Relaxed structures: Re3Be on amorphous SiO2

The learned potential PET-MAD made the oxide and the electrode by melting and quenching. DFT then relaxed the atoms toward forces of 0.1 eV/Å.

A periodic stack of oxide and electrode (Be23O68Re70Si34), relaxed in r2SCAN:
195
Lattice="10.5 0 0 0 10.5 0 0 0 26.3765" pbc="T T T"
O 1.468 3.545 0.019
Si 1.849 7.648 0.17
O 6.122 7.988 0.23
O 3.589 2.034 0.306
Si 4.669 8.767 0.34
O 8.613 9.158 0.287
O 1.349 6.11 0.372
O 7.886 3.479 0.583
Si 7.526 8.248 1.048
O 6.083 1.617 1.147
Si 2.432 2.845 1.092
O 1.461 8.66 1.372
O 8.336 6.92 1.566
Si 7.401 2.363 1.732
O 1.441 1.872 1.907
O 4.337 9.049 1.891
O 8.529 1.241 2.106
O 3.115 3.888 2.14
O 7.013 9.038 2.35
Si 1.211 9.185 2.91
O 10.134 9.681 2.892
Si 5.512 9.148 2.963
Si 8.645 6.511 3.1
O 6.973 3.016 3.165
Si 9.21 0.45 3.384
O 1.979 0.003 3.522
Si 1.363 1.531 3.493
O 9.847 5.437 3.54
O 5.504 0.075 3.695
Si 3.175 3.91 3.773
O 7.27 6 3.79
O 1.808 7.937 3.778
O 5.278 7.901 3.931
O 10.324 1.473 4.019
O 9.281 7.619 4.173
O 2.152 2.723 4.273
O 4.636 3.469 4.282
O 2.86 5.431 4.269
O 8.066 0.055 4.495
Si 6.164 3.076 4.585
Si 2.372 6.87 4.878
Si 6.5 0.162 4.984
Si 9.993 6.34 4.968
Si 7.249 5.721 5.41
O 6.299 1.697 5.48
Si 5.209 7.928 5.545
O 6.791 4.189 5.568
O 0.946 6.488 5.644
O 3.6 7.544 5.76
O 5.925 9.407 5.913
O 8.797 5.851 5.986
O 6.188 6.749 6.09
Be 9.781 3.217 7.898
Re 1.503 0.207 8.228
Be 9.884 9.567 8.287
Re 7.679 2.148 8.426
Be 3.833 9.507 8.554
Be 5.832 0.398 8.734
Re 1.578 2.934 8.878
Re 3.743 4.254 8.933
Re 9.989 7.155 8.861
Be 8.06 8.485 8.918
Re 7.87 4.574 9.007
Re 3.591 1.335 9.098
Re 1.608 8.494 9.235
Be 3.785 7.408 9.264
Re 10.046 1.325 9.365
Re 1.922 5.892 9.418
Re 5.705 5.962 9.373
Re 5.677 2.833 9.661
Re 10.257 4.642 9.679
Re 5.822 8.598 9.736
Re 7.867 0.136 10.046
Re 8.217 6.728 10.6
Re 9.903 9.029 10.65
Re 1.652 0.254 10.847
Re 8.134 2.622 11.047
Re 3.648 9.211 11.034
Re 5.422 0.641 11.148
Be 0.225 6.621 11.133
Re 3.021 2.532 11.253
Re 0.422 2.725 11.394
Re 4.162 4.818 11.357
Re 6.728 4.778 11.404
Re 2.576 6.932 11.499
Be 9.684 0.734 11.778
Re 7.333 8.829 11.819
Be 1.663 4.719 11.923
Re 5.189 7.141 12
Be 5.554 2.789 12.104
Re 9.45 4.851 12.197
Be 3.409 0.51 12.681
Re 7.371 0.913 12.874
Re 9.396 7.746 12.872
Re 1.217 9.199 12.874
Be 7.398 6.407 13.113
Re 5.347 9.612 13.213
Be 3.391 8.247 13.309
Re 1.297 1.269 13.397
Re 1.018 6.517 13.543
Re 9.423 2.54 13.584
Re 3.55 3.252 13.618
Be 5.581 5.276 13.568
Re 7.205 3.586 13.688
Re 3.366 5.726 13.975
Re 9.471 10.247 14.018
Re 5.178 1.499 14.278
Re 1.164 3.801 14.499
Re 9.415 5.281 14.648
Re 7.507 8.851 14.684
Re 5.178 7.549 14.795
Re 3.625 10.011 15.118
Re 9.895 7.749 15.448
Re 7.474 1.309 15.48
Re 7.065 5.973 15.522
Re 2.381 7.832 15.477
Re 0.971 10.003 15.547
Re 2.432 1.732 15.718
Re 10.21 1.707 15.821
Re 5.632 3.722 15.768
Be 3.053 3.998 16.127
Re 1.269 5.728 16.243
Re 8.338 3.611 16.256
Re 5.824 9.982 16.37
Re 4.307 5.929 16.648
Re 8.938 9.891 16.883
Re 4.628 1.698 17.007
Be 4.415 8.258 17.072
Re 9.336 5.994 17.321
Re 6.896 7.792 17.271
Re 0.641 3.419 17.395
Re 0.732 8.348 17.579
Re 2.798 9.975 17.592
Be 0.825 0.771 17.734
Be 6.723 2.664 17.764
Re 6.889 5.168 17.904
Be 2.683 7.085 17.865
Re 8.923 1.718 17.95
Be 2.565 4.846 18.056
Re 4.721 3.904 18.316
Re 2.627 2.232 18.528
Be 9.115 4.063 18.557
Be 0.758 6.109 18.583
Re 9.025 8.151 18.611
Be 5.182 6.768 18.709
O 3.009 9.473 19.832
Si 2.441 0.591 20.369
O 4.731 7.202 20.395
O 7.412 0.505 20.46
O 2.494 2.53 20.647
O 4.301 4.518 20.573
O 9.314 8.904 20.603
Si 4.183 8.803 20.719
O 0.881 0.204 20.763
O 5.227 10.043 20.858
O 5.154 2.21 21.087
Si 6.045 0.906 21.29
Si 3.821 3.108 21.345
Si 8.089 9.802 21.319
Si 4.627 5.865 21.455
Si 10.45 9.737 21.583
O 3.142 0.552 21.963
O 7.039 8.769 21.993
O 3.545 8.533 22.184
O 9.195 0.008 22.299
O 5.915 5.513 22.413
O 3.333 5.988 22.427
O 0.66 8.824 22.695
O 6.74 1.18 22.776
O 3.495 3.461 22.898
Si 3.555 9.912 23.051
Si 6.373 8.797 23.498
Si 3.21 4.895 23.642
O 5.111 9.855 23.599
O 5.76 7.412 24
Si 5.904 5.805 24.064
Si 0.963 9.267 24.238
O 2.431 9.984 24.223
Si 7.041 1.79 24.257
O 7.949 3.135 24.263
O 1.768 5.036 24.348
O 7.722 9.028 24.327
O 4.502 5.168 24.62
O 10.224 10.139 24.812
O 5.604 2.018 24.981
O 7.16 5.372 25.014
O 7.917 0.846 25.249
O 1.059 7.983 25.173
Si 8.675 9.936 25.253
Si 8.224 4.182 25.494
O 9.776 4.747 25.508
Si 0.905 4.892 25.743
O 4.813 10.262 26.113
O 3.446 7.843 26.194
Si 5.009 1.36 26.347

A periodic stack of oxide and electrode (Be23O68Re70Si34), relaxed in r2SCAN:
195
Lattice="10.5 0 0 0 10.5 0 0 0 27.2237" pbc="T T T"
O 3.286 3.862 0.63
O 6.019 8.778 0.927
Si 7.42 8.013 1.069
O 0.244 7.75 1.191
Si 1.254 6.492 1.298
Si 4.972 9.949 1.277
O 8.566 9.1 1.369
O 0.42 5.126 1.581
O 2.365 1.602 1.83
O 0.301 10.341 1.818
O 3.715 9.16 1.939
Si 3.111 3.056 2.045
Si 10.026 8.942 2.031
O 5.695 0.605 2.14
O 7.334 6.911 2.286
Si 0.957 1.134 2.525
O 0.027 2.488 2.486
O 2.27 6.962 2.49
O 4.517 2.829 2.786
Si 0.525 4.025 2.77
O 4.794 6.899 2.939
Si 3.511 7.897 2.932
O 2.13 3.893 3.046
Si 5.376 1.581 3.392
Si 6.268 7.291 3.444
O 9.822 8.573 3.612
O 6.444 8.93 3.739
O 10.162 4.674 3.926
O 1.212 0.604 4.04
O 6.695 2.199 4.097
O 4.468 0.677 4.393
O 3.396 8.597 4.391
O 6.514 6.974 5.044
O 7.872 4.428 5.176
Si 9.618 8.309 5.199
Si 4.003 9.871 5.221
Si 9.379 5.064 5.268
Si 6.631 8.609 5.358
Si 7.335 2.877 5.451
O 9.567 6.695 5.453
Si 1.185 0.206 5.599
O 8.185 8.923 5.82
O 8.688 2.062 5.871
O 0.322 9.256 5.891
O 5.342 9.331 6.055
O 2.706 10.366 6.076
O 0.569 1.447 6.41
O 10.209 4.192 6.387
O 6.218 2.71 6.596
Si 9.908 2.52 6.888
Re 0.894 8.933 8.26
Re 6.053 2.4 8.491
Re 8.464 9.068 8.508
Re 9.677 4.242 8.596
Be 1.739 4.315 8.593
Be 4.689 0.479 8.726
Be 6.243 8.514 8.926
Re 3.412 2.514 9.02
Re 0.533 6.47 9.06
Re 7.287 4.363 9.339
Re 8.178 6.8 9.39
Re 2.834 7.81 9.385
Re 2.461 0.173 9.61
Re 6.904 0.236 9.646
Be 8.475 2.213 9.573
Be 5.433 6.549 9.607
Re 10.08 0.092 9.703
Re 0.55 2.441 9.737
Re 3.213 5.249 10.125
Be 10.119 8.264 10.143
Be 5.079 3.713 10.285
Re 4.603 9.368 10.436
Be 1.036 4.551 10.646
Be 4.963 1.443 10.695
Be 8.512 9.362 11.047
Re 9.139 4.528 11.188
Re 2.999 2.682 11.443
Re 1.205 6.763 11.437
Re 6.592 8.078 11.352
Be 2.195 8.931 11.389
Re 7.02 2.851 11.597
Re 6.412 5.516 11.633
Re 1.166 0.701 11.694
Re 4.034 7.019 11.678
Re 8.931 1.087 11.845
Re 8.902 6.981 11.823
Re 6.433 0.198 12.286
Be 4.401 4.496 12.302
Re 3.604 0.072 12.397
Re 0.526 3.041 12.362
Re 0.006 8.904 12.507
Re 2.189 4.987 12.952
Re 4.86 2.266 13.134
Re 5.18 8.65 13.421
Re 8.834 3.351 13.536
Re 2.475 7.918 13.593
Re 8.167 9.33 13.575
Be 1.639 10.049 13.577
Re 7.24 6.834 13.812
Re 10.353 6.303 13.909
Re 6.376 4.152 14.007
Re 4.665 6.194 14.059
Re 10.279 0.875 14.159
Re 2.314 1.821 14.248
Re 7.401 1.426 14.36
Re 4.743 0.314 14.903
Re 0.741 3.904 14.983
Re 0.186 8.643 15.073
Re 3.762 4.08 15.294
Re 8.698 4.987 15.436
Re 2.181 6.179 15.437
Be 5.537 2.476 15.489
Be 3.939 8.079 15.577
Be 9.283 2.384 15.713
Re 6.363 8.953 15.703
Re 2.301 10.087 15.69
Re 8.521 7.575 15.915
Re 8.689 10.37 16.072
Re 6.152 5.687 16.216
Re 3.498 1.713 16.674
Re 0.844 1.772 16.791
Re 7.332 3.289 16.912
Re 6.353 0.91 17.08
Re 0.1 6.369 17.079
Be 0.246 9.96 17.214
Re 2.094 8.071 17.32
Re 2.03 4.148 17.353
Re 9.856 3.901 17.466
Re 4.434 9.408 17.5
Re 4.95 3.534 17.645
Re 4.031 6.337 17.616
Be 8.902 1.587 17.731
Be 8.163 5.896 17.719
Re 6.354 7.659 17.85
Re 8.741 8.743 18.046
Re 2.215 0.075 18.371
Be 4.592 1.11 18.729
Be 6.073 5.381 18.904
Re 1.743 5.991 18.943
Re 0.45 8.514 19.072
Re 2.701 2.417 19.177
Be 3.703 4.64 19.21
Be 6.418 9.777 19.18
O 1.052 2.928 20.555
O 6.487 5.398 20.641
O 9.059 4.262 20.704
O 6.534 9.826 20.656
Si 0.093 4.086 21.19
O 0.512 8.287 21.199
Si 3.919 2.24 21.308
O 0.745 5.62 21.322
Si 8.008 5.304 21.361
O 0.697 0.661 21.624
O 8.857 6.664 21.642
O 4.705 0.891 21.799
O 5.056 3.366 21.772
Si 10.434 6.908 21.944
Si 5.755 10.192 21.975
Si 1.17 2.133 22.122
Si 5.777 4.713 22.107
Si 0.753 9.665 22.165
O 2.709 2.301 22.533
O 4.827 8.938 22.531
O 0.125 3.311 22.645
O 7.31 4.692 22.715
O 2.147 9.348 22.877
O 4.831 5.603 23.039
O 9.871 9.548 23.024
O 6.852 0.073 23.145
O 0.181 7.197 23.533
Si 3.571 8.926 23.54
O 3.404 7.44 24.171
Si 9.795 8.427 24.208
O 0.717 1.399 24.281
O 8.377 7.723 24.438
Si 4.478 6.271 24.475
Si 7.004 0.306 24.724
O 3.852 9.949 24.736
O 5.856 6.917 25.04
O 8.528 0.857 25.081
O 5.763 1.246 25.24
Si 10.114 0.565 25.316
O 10.297 9.414 25.429
O 3.837 5.19 25.516
Si 7.119 7.816 25.459
O 6.78 9.397 25.517
Si 1.52 2.126 25.607
Si 4.297 0.657 25.684
O 3.075 1.719 25.655
O 1.58 3.736 25.852
O 0.391 1.345 26.561
Si 2.695 4.719 26.585
O 7.664 7.274 26.884
O 2.048 6.116 27.147
O 4.401 0.135 27.183

A periodic stack of oxide and electrode (Be23O68Re70Si34), relaxed in r2SCAN:
195
Lattice="10.5 0 0 0 10.5 0 0 0 27.7333" pbc="T T T"
Si 1.684 9.587 0.205
O 1.446 5.665 0.265
Si 0.383 6.902 0.337
O 3.926 4.705 0.798
O 1.271 8.164 0.812
Si 4.072 3.078 0.922
O 6.108 8.535 0.942
O 1.856 0.145 1.417
Si 1.481 1.723 1.371
O 9.64 6.798 1.385
O 2.774 2.585 1.747
O 5.32 2.521 1.809
O 6.783 0.332 2.223
Si 6.51 9.227 2.347
O 0.339 2.064 2.452
Si 9.117 7.388 2.798
O 7.941 8.509 2.771
Si 6.074 1.618 2.94
O 5.194 9.09 3.338
O 8.532 6.126 3.638
O 0.004 7.852 3.573
O 7.146 2.595 3.665
O 10.436 4.242 3.885
Si 0.25 2.638 3.952
O 5.19 0.978 4.163
O 2.128 6.118 4.377
Si 4.432 10.052 4.461
O 2.876 0.096 4.621
Si 9.358 5.186 4.637
O 9.478 1.954 4.69
Si 0.946 7.228 4.723
O 1.594 2.346 4.786
Si 8.048 2.644 5.005
O 8.339 4.218 5.436
O 10.248 6.285 5.585
O 1.704 8.335 5.593
Si 2.288 1.196 5.706
Si 2.796 5.41 5.706
O 3.888 4.244 5.822
O 4.444 9.05 5.784
O 7.346 1.885 6.241
O 3.605 1.772 6.518
O 1.487 4.806 6.487
O 3.362 6.673 6.63
Si 3.087 8.399 6.621
O 1.189 0.745 6.843
Be 7.741 0.646 7.149
Be 0.336 5.759 7.093
Si 4.028 3.273 7.255
Be 10.418 10.495 7.559
Be 7.114 2.639 7.692
Be 1.847 4.471 7.951
Re 5.837 9.386 8.12
Be 10.497 8.204 8.212
Be 3 6.617 8.345
Be 1.504 1.122 8.545
Be 7.267 7.487 8.529
Re 8.427 9.559 8.645
Re 8.554 4.389 8.668
Re 4.107 1.009 8.838
Re 9.242 1.911 8.886
Re 2.703 9.11 8.865
Re 5.55 3.66 9.116
Be 0.368 3.917 9.279
Re 5.035 7.343 9.345
Re 6.605 0.96 9.368
Re 0.809 6.31 9.369
Re 2.801 3.154 9.555
Re 9.076 7.395 10.045
Re 0.364 9.788 10.014
Re 6.806 5.671 10.137
Re 4.884 9.812 10.605
Re 0.513 2.164 10.741
Re 7.525 3.016 10.694
Re 2.643 7.527 10.734
Re 2.527 0.505 10.886
Re 4.093 5.058 10.908
Re 8.712 0.543 10.982
Re 9.434 4.852 11.004
Re 4.941 2.175 11.314
Be 7.188 9.038 11.401
Re 1.538 4.73 11.485
Be 0.41 6.871 11.676
Re 5.411 7.41 11.798
Be 2.633 2.658 11.929
Re 9.425 8.622 12.219
Be 9.418 2.426 12.366
Re 7.869 6.516 12.414
Be 3.725 8.923 12.504
Re 0.253 0.392 12.735
Re 6.032 4.5 12.654
Re 1.477 8.681 12.835
Be 3.081 6.652 12.86
Re 7.204 1.999 12.987
Re 5.631 10.279 13.134
Be 8.258 10.467 13.175
Re 3.021 0.651 13.313
Re 3.477 4.291 13.447
Re 8.723 4.304 13.507
Re 0.953 2.882 13.654
Re 0.858 5.631 13.757
Re 7.232 8.421 13.974
Re 5.07 2.319 14.171
Re 5.14 6.779 14.191
Re 9.425 6.958 14.725
Re 9.444 1.686 14.829
Re 3.333 8.944 14.854
Re 9.589 9.509 14.852
Be 1.131 8.002 15.117
Re 1.345 0.129 15.273
Be 4.696 0.352 15.345
Re 7.187 0.395 15.346
Re 7.17 3.297 15.326
Be 1.839 4.243 15.284
Re 2.959 6.318 15.325
Re 7.195 5.846 15.405
Re 2.979 2.268 15.643
Re 4.769 4.489 15.744
Re 9.941 4.07 15.791
Re 5.579 8.642 16.042
Be 7.98 8.556 16.363
Re 0.801 6.092 16.64
Re 0.866 1.902 17.105
Re 5.263 2.168 17.063
Re 10.371 8.362 17.136
Re 3.293 0.047 17.184
Re 2.502 8.198 17.242
Re 9.245 0.134 17.284
Re 8.402 2.434 17.43
Re 8.79 6.312 17.399
Re 2.3 4.218 17.473
Re 4.427 6.434 17.561
Re 6.478 0.026 17.669
Re 6.876 4.542 17.653
Re 6.576 7.584 18.009
Be 3.063 2.143 18.23
Re 10.047 4.239 18.254
Be 4.624 8.86 18.369
Re 0.948 10.182 18.527
Re 4.577 4.114 18.554
Si 8.41 2.435 19.834
O 9.809 3.344 20.373
O 0.73 10.041 20.406
O 6.929 3.005 20.536
O 8.416 1.263 21.06
O 0.411 7.585 21.416
O 1.071 4.995 21.465
O 5.855 0.589 21.55
Si 6.96 1.795 21.633
Si 0.013 3.785 21.775
Si 0.485 9.184 21.756
Si 1.176 6.423 22.245
O 2.696 6.94 22.528
O 9.629 9.588 22.543
O 4.399 9.035 22.589
O 0.776 2.622 22.651
O 9.357 4.386 22.763
O 1.768 9.371 22.765
Si 5.606 10.076 22.81
O 6.989 9.25 23.063
O 6.908 2.353 23.165
Si 3.018 8.412 23.165
O 0.447 6.217 23.698
Si 8.493 9.411 23.662
O 5.238 0.566 24.068
Si 9.915 5.04 24.148
Si 1.018 2.595 24.269
Si 5.96 1.993 24.428
O 8.444 0.212 24.622
O 8.853 8.158 24.606
O 2.57 2.578 24.689
O 4.974 3.225 24.758
O 3.132 8.243 24.776
O 0.251 3.879 24.914
O 0.448 1.291 25.02
O 8.755 5.612 25.105
Si 3.65 3.241 25.681
O 6.761 1.783 25.818
Si 8.822 7.082 25.791
Si 7.912 0.698 26.067
O 3.073 4.7 26.064
O 5.348 8.611 26.135
Si 3.767 8.318 26.248
Si 0.139 1.119 26.589
O 10.21 7.142 26.628
O 7.555 7.321 26.77
O 9.092 1.433 26.875
O 7.454 9.943 26.962
O 0.476 10.085 26.981
O 4.01 2.511 27.117
O 3.588 6.971 27.125
Si 6.61 8.587 27.135
O 3.057 9.501 27.097
Si 2.989 5.521 27.458
O 1 2.075 27.589

A periodic stack of oxide and electrode (Be23O68Re70Si34), relaxed in r2SCAN:
195
Lattice="10.5 0 0 0 10.5 0 0 0 26.4679" pbc="T T T"
Si 1.298 2.449 0.001
Si 7.293 4.095 0.226
O 5.998 5.053 0.29
O 3.378 8.756 0.363
O 10.364 2.778 0.705
Si 4.507 5.418 0.786
O 6.929 2.648 0.855
O 8.601 9.35 0.865
O 8.535 4.665 1.097
O 2.352 2.26 1.185
O 0.607 5.209 1.442
Si 9.953 4.072 1.595
O 3.907 4.236 1.683
O 4.515 6.761 1.683
Si 3.444 7.964 1.802
O 4.766 1.731 1.977
Si 3.519 2.757 2.173
O 9.811 7.327 2.176
O 1.976 7.384 2.158
Si 6.264 2.253 2.268
Si 9.168 8.804 2.261
Si 0.673 6.492 2.445
O 10.38 9.718 2.818
O 7.238 1.199 3.04
O 3.946 8.944 2.96
O 9.883 3.723 3.192
O 7.878 8.91 3.221
O 6.085 3.553 3.255
O 1.235 1.223 3.719
O 3.126 2.846 3.749
O 0.677 5.859 3.96
Si 0.238 0.037 4.15
O 4.796 0.356 4.5
Si 7.951 1.347 4.487
Si 10.488 4.486 4.507
Si 4.437 9.272 4.457
O 9.402 0.792 4.637
Si 7.437 8.302 4.64
Si 2.029 2.184 4.746
O 7.929 6.78 4.669
O 5.825 8.475 4.834
Si 6.375 3.567 4.856
O 7.852 2.872 4.958
O 1.08 3.471 5.245
O 0.842 9.716 5.38
O 6.499 4.991 5.519
O 3.276 9.07 5.539
O 9.331 4.848 5.619
O 7.066 0.596 5.68
O 5.338 2.581 5.651
Si 5.438 0.976 5.847
O 8.345 9.017 5.81
O 2.459 1.23 6.025
Si 7.865 5.84 6.03
Si 2.141 9.937 6.42
Be 8.038 10.272 6.863
O 5.019 0.13 7.147
Be 8.547 8.194 7.111
Re 9.044 3.954 7.562
Re 1.459 4.105 7.829
Re 6.059 8.792 8.009
Re 7.874 6.442 8.363
Re 6.635 3.981 8.451
Re 5.279 6.407 8.456
Re 10.203 0.192 8.635
Re 2.308 1.726 8.569
Re 7.902 1.68 8.611
Be 4.2 10.486 8.564
Re 2.192 6.436 8.712
Be 5.446 1.939 8.82
Re 10.366 7.901 8.795
Be 3.858 8.223 8.8
Re 1.919 9.448 8.817
Re 4.135 4.071 8.982
Re 10.391 2.546 9.131
Re 10.291 5.446 9.157
Re 8.076 9.233 9.229
Be 8.441 3.784 10.051
Re 6.066 0.015 10.221
Re 1.847 3.893 10.385
Re 6.243 7.78 10.461
Re 3.822 1.681 10.587
Re 6.37 5.199 10.583
Re 3.708 6.413 10.576
Re 8.792 1.137 10.839
Re 1.365 0.8 10.86
Re 10.169 9.302 10.961
Re 3.598 9.448 10.951
Re 6.451 2.502 11.074
Re 8.8 6.942 11.059
Re 1.161 7.217 11.125
Be 10.479 5.202 11.402
Re 4.197 4.012 11.657
Re 10.271 3.01 11.884
Be 8.283 4.473 12.129
Be 5.682 0.627 12.399
Be 5.153 6.33 12.4
Be 1.475 9.246 12.482
Re 8.026 9.745 12.521
Re 2.175 5.278 12.627
Re 5.601 8.838 12.641
Be 6.267 4.323 12.741
Be 10.354 0.628 12.846
Re 2.16 2.51 12.872
Re 3.274 7.722 13.018
Re 7.353 6.524 13.095
Re 3.368 0.249 13.189
Re 7.747 1.949 13.264
Re 5.005 2.464 13.565
Re 9.981 5.462 13.605
Re 9.659 8.158 13.653
Be 1.236 7.081 13.776
Re 4.39 4.965 14.284
Re 10.02 2.741 14.392
Be 5.206 7.283 14.371
Re 6.217 0.352 14.71
Re 7.425 4.227 14.723
Be 4.15 9.141 14.744
Re 9.209 0.051 14.889
Re 7.208 8.528 14.859
Re 1.497 9.18 14.917
Re 1.426 1.174 14.969
Re 1.71 4.645 15.035
Be 3.232 2.874 15.1
Re 3.119 6.992 15.536
Re 8.408 6.39 15.595
Re 0.409 6.787 15.944
Re 3.885 0.742 16.021
Re 5.48 2.974 16.098
Re 7.908 2.06 16.227
Re 5.773 6.071 16.313
Re 9.87 4.228 16.394
Re 9.597 8.811 16.734
Re 5.218 8.72 16.761
Be 7.589 10.148 16.754
Re 1.575 2.855 16.916
Re 3.694 4.582 16.863
Re 10.103 1.257 17.128
Be 1.773 0.354 17.212
Be 5.923 0.842 17.166
Re 7.456 4.551 17.32
Re 7.474 7.707 17.511
Re 2.008 8.519 17.506
Re 1.644 5.777 17.726
Be 3.91 6.873 17.823
Be 9.326 5.978 17.916
Re 3.815 10.076 18.158
Be 0.2 7.423 18.529
Re 0.156 9.834 18.623
O 4.764 4.328 19.521
O 7.325 3.567 20.444
O 2.454 2.539 20.498
O 10.174 3.579 20.597
Si 3.547 3.809 20.551
Si 5.901 4.34 20.765
O 2.251 4.844 20.794
O 10.213 9.57 20.914
O 8.84 1.415 21.142
Si 1.241 3.547 21.086
Si 8.717 3.045 21.161
O 6.243 5.83 21.324
O 8.352 7.404 21.329
O 4.737 3.637 21.729
Si 9.474 8.393 21.908
Si 9.617 0.285 21.959
Si 7.159 6.77 22.267
O 1.125 3.263 22.683
O 8.49 3.424 22.709
O 8.733 9.635 22.719
O 10.485 7.58 22.881
O 0.192 0.829 23.036
O 6.398 8.009 22.989
O 7.834 5.879 23.431
O 2.233 5.329 23.67
Si 8.549 4.51 23.896
Si 1.11 4.208 23.977
O 10.107 4.784 24.2
O 3.218 7.656 24.35
Si 6.106 8.789 24.383
O 4.723 9.71 24.439
Si 0.242 7.897 24.479
O 1.038 9.31 24.506
Si 0.426 0.295 24.572
Si 2.542 6.314 24.896
O 7.244 9.687 25.033
O 7.771 3.917 25.166
O 9.307 8.094 25.184
O 9.507 0.272 25.33
O 1.597 3.61 25.39
O 1.058 6.821 25.362
Si 4.079 8.537 25.393
O 1.379 1.148 25.52
O 5.533 7.747 25.526
Si 8.653 9.473 25.744
O 3.466 5.668 26.034

A periodic stack of oxide and electrode (Be23O68Re70Si34), relaxed in r2SCAN:
195
Lattice="10.5 0 0 0 10.5 0 0 0 27.1389" pbc="T T T"
Si 1.182 6.085 0.212
O 1.705 1.9 0.411
Si 0.725 3.208 0.56
O 5.409 8.225 0.71
O 7.67 9.964 0.736
O 1.216 9.817 0.758
O 1.234 4.663 1
Si 5.867 5.246 1.266
O 0.943 7.228 1.328
O 9.98 2.847 1.579
O 4.497 6.036 1.626
O 7.181 6.219 1.634
Si 1.592 8.623 1.787
O 3.164 8.384 1.928
Si 4.572 7.638 1.957
Si 7.96 10.072 2.325
O 6.222 4.258 2.549
O 9.52 10.497 2.47
O 6.967 0.696 2.933
Si 7.388 5.33 3.005
Si 9.727 3.373 3.089
O 8.811 4.67 3.172
O 1.051 9.066 3.248
O 7.713 8.752 3.272
O 5.248 7.915 3.402
O 1.26 1.221 3.541
Si 0.242 10.42 3.532
O 0.655 3.809 3.679
O 4.849 2.023 3.85
O 9.188 2.243 4.137
Si 6.109 1.098 4.234
Si 6.664 7.922 4.197
O 7.12 6.303 4.276
Si 1.404 2.6 4.427
O 2.795 3.225 4.719
O 5.517 10.311 5.049
O 10.083 10.45 5.021
Si 4.218 2.689 5.201
O 6.947 2.022 5.287
Si 9.707 1.46 5.475
O 4.976 3.935 5.785
O 6.732 8.122 5.815
O 0.604 2.28 5.869
O 3.974 1.486 6.306
Si 4.795 0.04 6.581
Re 6.84 6.252 6.741
O 8.811 1.313 6.796
Si 7.239 2.102 6.91
Re 3.08 6.957 7.058
Be 5.132 4.435 7.167
O 6.245 0.766 7.327
Re 9.152 5.163 7.295
Be 6.426 8.401 7.485
Be 9.649 8.146 7.742
Be 1.523 8.651 7.818
Re 0.778 3.593 7.87
Re 0.68 6.346 8.165
Re 4.02 8.909 8.249
Re 7.229 3.898 8.534
Re 5.193 6.463 8.488
Re 10.092 10.488 8.456
Be 6.36 10.356 8.647
Re 2.775 4.812 8.654
Re 8.011 6.732 8.93
Re 3.345 2.026 9.131
Be 2.603 7.139 9.183
Re 8.42 1.771 9.425
Be 5.92 1.915 9.375
Re 8.334 9.162 9.549
Re 1.831 10.373 9.542
Re 4.966 4.007 9.711
Re 9.593 4.309 9.668
Re 0.37 8.129 9.943
Re 0.94 2.333 10.041
Be 4.5 0.083 10.071
Re 5.865 8.554 10.296
Be 1.475 5.761 10.496
Be 3.906 5.937 10.64
Be 6.895 3.174 10.924
Re 6.479 5.878 10.864
Re 9.954 0.209 11.038
Re 6.942 0.423 11.012
Re 3.117 8.378 10.963
Be 4.833 2.013 11.204
Be 2.87 1.143 11.304
Re 2.816 3.631 11.354
Re 9.017 6.611 11.353
Re 9.165 2.505 11.743
Re 0.311 4.597 12.287
Re 1.465 9.838 12.288
Re 0.817 7.259 12.355
Re 4.984 7.383 12.435
Re 4.436 10.089 12.486
Re 5.183 4.352 12.603
Re 8.059 4.564 12.555
Re 9.101 8.871 12.606
Re 2.853 5.922 12.722
Re 1.101 2.007 12.797
Be 8.333 0.658 12.904
Re 6.441 2.082 13.098
Re 3.737 2.097 13.392
Re 7.222 6.988 13.472
Be 2.833 8.256 13.54
Re 6.798 9.592 13.589
Re 2.294 3.959 14.234
Re 9.621 6.226 14.17
Re 10.107 0.59 14.303
Re 9.794 3.338 14.406
Re 0.491 8.685 14.554
Re 2.555 10.444 14.617
Re 4.68 5.807 14.688
Re 5.111 0.608 14.948
Re 7.377 4.452 14.948
Re 4.832 8.479 14.932
Be 8.619 8.498 14.975
Re 1.8 6.452 15.142
Re 7.695 1.454 15.188
Be 1.309 2.064 15.352
Re 5.169 3.318 15.438
Re 7.231 6.798 16.124
Re 0.271 4.642 16.319
Re 6.947 9.658 16.258
Re 3.429 1.804 16.577
Re 2.919 4.474 16.638
Re 9.945 7.095 16.612
Re 9.662 9.946 16.71
Re 9.839 1.996 16.849
Re 3.557 7.115 16.849
Re 1.547 8.634 16.824
Re 3.868 9.816 16.942
Be 1.427 0.541 17.081
Re 7.336 3.055 17.146
Be 5.8 1.097 17.199
Re 5.401 5.436 17.202
Be 5.649 8.061 17.453
Re 8.525 5.249 17.633
Be 7.949 0.796 17.673
Be 8.175 8.331 17.724
Re 1.307 2.935 17.899
Be 1.472 6.323 18.022
Re 5.015 3.182 18.075
O 8.063 5.316 19.497
Si 0.695 4.308 19.763
O 1.44 5.939 19.806
O 1.667 2.943 20.267
O 10.018 4.333 20.904
Si 8.508 4.99 20.996
Si 1.989 6.654 21.248
O 2.631 0.55 21.337
O 2.583 8.208 21.279
Si 1.715 1.914 21.543
O 9.691 8.803 21.569
O 0.208 1.213 21.686
O 3.023 5.497 21.746
O 7.446 4.054 21.816
O 8.61 6.396 21.79
Si 2.47 9.624 22.146
O 0.704 6.688 22.21
Si 10.152 10.246 22.237
Si 9.741 7.368 22.384
O 4.881 3.771 22.63
O 2.359 2.976 22.673
Si 3.349 4.309 22.829
O 1.026 9.689 22.929
O 8.765 0.08 22.985
Si 6.457 3.53 22.996
O 6.799 1.939 23.273
O 3.474 9.724 23.418
Si 8.06 1.161 23.935
O 9.488 7.421 23.981
O 3.18 5.131 24.248
O 9.22 2.263 24.271
O 6.711 4.31 24.386
O 2.405 7.803 24.724
Si 2.872 9.379 24.897
Si 3.227 6.455 25.194
O 7.759 0.42 25.358
O 4.759 6.934 25.487
Si 9.287 7.057 25.542
O 1.804 10.474 25.486
O 6.628 8.725 25.676
O 8.091 5.975 25.798
Si 9.463 2.456 25.851
Si 7.283 4.568 25.865
O 4.08 9.424 25.967
O 0.179 3.458 26.183
O 0.072 6.338 26.209
O 9.085 8.533 26.221
Si 5.209 8.302 26.25
Si 7.844 9.582 26.308
O 8.135 3.262 26.381
O 10.045 1.018 26.484
O 2.622 6.114 26.641
Si 1.088 0.535 26.844
O 6.027 4.68 26.915
